Relaxed structures from a DFT study of these cases:
- bulk polar (Pca21) ZrO2; stress-free
- bulk fcc Pt; stress-free
- a shorted capacitor of polar (Pca21) ZrO2 (001) between Pt(111) electrodes; 8 cation planes thick, fcc Pt strained to fit the film, abrupt single-domain model

They can include metastable forms, forms that only their symmetry keeps from distorting, and reference structures, such as a clean host or a free molecule. Many lattices were held, and may come from another functional. Learned potentials proposed many of the starting structures, and made any amorphous part.

A periodic stack of film and electrode (32 O, 20 Pt and 16 Zr atoms), relaxed in r2SCAN+rVV10 with its third lattice vector free:
68
Lattice="0 5.0591 0 -5.2694 0 0 1.4092 -1.0274 32.3939" pbc="T T T"
Zr -2.773 2.551 0.013
Zr -0.139 4.767 0.011
O -1.901 0.792 0.63
O -4.535 1.465 0.634
O -1.225 3.458 1.278
O -3.86 3.862 1.279
Zr -5.075 2.465 2.53
Zr -2.442 4.864 2.527
O -0.661 0.76 3.199
O -3.294 1.512 3.201
O -1.376 3.468 3.79
O -4.011 3.866 3.791
Zr -2.77 2.502 5.077
Zr -0.135 4.84 5.075
O -1.922 0.771 5.732
O -4.558 1.514 5.733
O -1.206 3.471 6.333
O -3.841 3.876 6.333
Zr -2.439 -0.204 7.611
Zr 0.196 2.499 7.613
O -0.653 0.771 8.266
O -3.287 1.526 8.267
O -1.37 3.475 8.872
O -4.005 3.884 8.871
Zr -0.139 -0.2 10.147
Zr -2.775 2.507 10.15
O -1.938 0.764 10.783
O -4.575 1.545 10.783
O -1.216 3.476 11.415
O -3.851 3.896 11.414
Zr -2.434 -0.194 12.678
Zr 0.2 2.511 12.68
O -0.614 0.735 13.262
O -3.245 1.587 13.253
O -1.35 3.463 13.962
O -3.987 3.919 13.963
Zr -0.172 -0.182 15.19
Zr -2.804 2.503 15.18
O -2.046 0.663 15.631
O 0.597 1.655 15.625
O -1.302 3.422 16.531
O -3.933 3.944 16.535
Zr -2.435 -0.183 17.638
Zr 0.2 2.489 17.637
O -0.543 0.63 17.829
O -3.187 1.673 17.873
Pt -0.655 0.764 19.991
Pt -3.282 1.392 20.037
Pt -1.36 3.333 19.971
Pt -4 3.912 20.002
Pt -3.905 0.491 22.419
Pt -2.63 2.976 22.403
Pt 0.012 2.992 22.398
Pt -1.269 0.44 22.455
Pt -2.61 -0.492 24.69
Pt 0.028 -0.492 24.695
Pt -3.941 2.037 24.717
Pt -1.306 2.055 24.706
Pt -3.983 3.586 26.947
Pt -2.67 1.07 26.975
Pt -0.032 1.065 26.974
Pt -1.351 3.597 26.967
Pt -2.741 2.633 29.244
Pt -0.11 2.717 29.238
Pt 1.265 0.054 29.273
Pt -1.374 0.197 29.279
O -0.052 2.564 31.217
O -2.691 2.688 31.225
